Relaxed point defects in Sr2Ni (Pnma)

Each is one defect in a periodic cell, named by the atoms that it adds and removes. Nearby atoms may have rearranged, and its site needn't be the most stable one. Unless it was free, the lattice is the bulk crystal's, which may come from another functional.

One Sr vacancy (Ni24Sr47, net moment 0.6 μB), relaxed in r2SCAN:
71
Lattice="0 -12.563 0 -13.731 -12.563 0 0 -25.126 -15.572" pbc="T T T"
Ni -6.432 -40.845 -15.455
Ni -6.388 -36.642 -15.509
Ni -6.432 -32.44 -15.455
Ni -13.419 -49.205 -15.447
Ni -13.238 -45.023 -15.405
Ni -13.238 -40.824 -15.405
Sr -9.136 -40.793 -14.216
Sr -2.34 -36.642 -14.206
Sr -9.136 -32.492 -14.216
Sr -2.27 -32.453 -14.19
Sr -2.27 -28.269 -14.19
Sr -12.685 -42.924 -13.09
Sr -12.717 -38.698 -13.102
Sr -5.957 -38.677 -13.149
Sr -12.717 -34.586 -13.102
Sr -5.957 -34.607 -13.149
Sr -5.866 -30.361 -13.113
Sr -2.425 -26.174 -10.266
Sr -2.425 -21.984 -10.266
Sr -9.303 -34.557 -10.218
Sr -9.284 -30.361 -10.245
Sr -2.407 -30.361 -10.25
Sr -9.303 -26.164 -10.218
Sr -12.583 -32.458 -9.164
Sr -5.71 -32.465 -9.181
Sr -12.583 -28.263 -9.164
Sr -5.71 -28.256 -9.181
Sr -12.614 -36.642 -9.12
Sr -5.699 -24.079 -9.149
Ni -9.865 -32.455 -7.908
Ni -9.865 -28.266 -7.908
Ni -9.877 -24.079 -7.904
Ni -2.964 -24.079 -7.929
Ni -2.982 -19.889 -7.926
Ni -2.982 -15.706 -7.926
Ni -3.857 -26.171 -7.66
Ni -3.857 -21.987 -7.66
Ni -3.873 -17.798 -7.659
Ni -10.755 -34.545 -7.629
Ni -10.75 -30.361 -7.644
Ni -10.755 -26.176 -7.629
Sr -8.027 -26.17 -6.41
Sr -8.027 -21.988 -6.41
Sr -1.152 -21.98 -6.405
Sr -8.022 -17.798 -6.423
Sr -1.153 -17.798 -6.409
Sr -1.152 -13.615 -6.405
Sr -11.314 -28.265 -5.3
Sr -11.313 -24.079 -5.284
Sr -4.445 -24.079 -5.333
Sr -11.314 -19.894 -5.3
Sr -4.443 -19.892 -5.331
Sr -4.443 -15.703 -5.331
Sr -7.874 -19.897 -2.485
Sr -7.874 -15.698 -2.485
Sr -1.004 -11.516 -2.477
Sr -0.983 -15.705 -2.439
Sr -7.904 -11.516 -2.432
Sr -0.983 -7.327 -2.439
Sr -11.413 -17.798 -1.357
Sr -4.598 -17.798 -1.381
Sr -4.587 -13.6 -1.395
Sr -4.587 -9.432 -1.395
Sr -11.413 -22.037 -1.286
Sr -11.413 -13.558 -1.286
Ni -7.26 -13.626 -0.208
Ni -7.26 -9.406 -0.208
Ni -7.35 -17.798 -0.127
Ni -0.46 -9.394 -0.114
Ni -0.397 -5.235 -0.104
Ni -0.46 -1.075 -0.114

One Ni vacancy (Ni23Sr48, net moment 0.9 μB), relaxed in r2SCAN:
71
Lattice="0 -12.563 0 -13.731 -12.563 0 0 -25.126 -15.572" pbc="T T T"
Ni -13.318 -45.009 -15.438
Ni -13.318 -40.838 -15.438
Ni -6.366 -40.84 -15.418
Ni -6.319 -36.642 -15.41
Ni -6.366 -32.444 -15.418
Sr -2.231 -36.642 -14.268
Sr -9.112 -40.805 -14.203
Sr -9.039 -36.642 -14.17
Sr -9.112 -32.479 -14.203
Sr -2.343 -32.416 -14.201
Sr -2.343 -28.305 -14.201
Sr -12.762 -38.81 -13.166
Sr -12.762 -34.474 -13.166
Sr -12.712 -42.924 -13.139
Sr -5.795 -38.736 -13.082
Sr -5.795 -34.549 -13.082
Sr -5.871 -30.361 -13.084
Sr -2.403 -30.361 -10.259
Sr -2.39 -26.168 -10.26
Sr -2.39 -21.99 -10.26
Sr -9.285 -34.545 -10.246
Sr -9.282 -30.361 -10.241
Sr -9.285 -26.177 -10.246
Sr -12.575 -36.642 -9.187
Sr -12.578 -32.456 -9.167
Sr -5.693 -32.455 -9.164
Sr -12.578 -28.265 -9.167
Sr -5.693 -28.266 -9.164
Sr -5.691 -24.079 -9.161
Ni -9.862 -32.455 -7.91
Ni -9.862 -28.266 -7.91
Ni -9.87 -24.079 -7.907
Ni -2.957 -24.079 -7.927
Ni -2.959 -19.892 -7.929
Ni -2.959 -15.704 -7.929
Ni -3.843 -26.172 -7.659
Ni -3.843 -21.986 -7.659
Ni -3.848 -17.798 -7.663
Ni -10.75 -34.548 -7.639
Ni -10.748 -30.361 -7.642
Ni -10.75 -26.173 -7.639
Sr -8.028 -26.17 -6.41
Sr -8.028 -21.988 -6.41
Sr -1.137 -21.992 -6.407
Sr -8.026 -17.798 -6.408
Sr -1.137 -17.798 -6.423
Sr -1.137 -13.603 -6.407
Sr -11.307 -28.268 -5.304
Sr -11.312 -24.079 -5.287
Sr -4.436 -24.079 -5.33
Sr -11.307 -19.891 -5.304
Sr -4.443 -19.886 -5.342
Sr -4.443 -15.709 -5.342
Sr -1.052 -15.735 -2.497
Sr -1.052 -7.297 -2.497
Sr -7.865 -19.907 -2.437
Sr -7.865 -15.688 -2.437
Sr -7.89 -11.516 -2.401
Sr -1.004 -11.516 -2.376
Sr -11.468 -17.798 -1.353
Sr -4.589 -17.798 -1.398
Sr -4.486 -13.609 -1.369
Sr -4.486 -9.423 -1.369
Sr -11.541 -21.93 -1.344
Sr -11.541 -13.665 -1.344
Ni -0.79 -9.228 -0.228
Ni -0.79 -1.241 -0.228
Ni -7.287 -17.798 -0.12
Ni -7.208 -13.607 -0.107
Ni -7.208 -9.426 -0.107
Ni -0.493 -5.235 -0.147
